Relaxed surfaces of PtPS (Pbcn)

Miller indices refer to the conventional cell with roughly a = 13.7 Å, b = 5.7 Å, c = 5.7 Å. A slab's termination, or an adsorbate's site, needn't be the most stable one. Unless it was free, the lattice is the bulk crystal's, which may come from another functional.

A (100) slab (8 P, 8 Pt and 8 S atoms), relaxed in r2SCAN:
24
Lattice="5.6494 0 0 0 5.6749 0 0 0 25.6566" pbc="T T F"
S 4.886 2.577 7.125
S 0.763 5.414 7.125
Pt 1.431 1.937 7.699
Pt 4.218 4.775 7.699
P 3.567 1.235 8.109
P 2.083 4.073 8.109
P 3.566 1.603 10.325
P 2.083 4.44 10.325
Pt 1.435 0.899 10.749
Pt 4.215 3.737 10.749
S 4.886 0.261 11.31
S 0.764 3.098 11.31
S 2.061 0.261 14.346
S 3.589 3.098 14.346
Pt 4.259 0.899 14.908
Pt 1.39 3.737 14.908
P 0.741 1.603 15.332
P 4.908 4.44 15.332
P 0.742 1.235 17.548
P 4.907 4.073 17.548
Pt 4.256 1.937 17.958
Pt 1.394 4.775 17.958
S 2.061 2.577 18.531
S 3.588 5.414 18.531
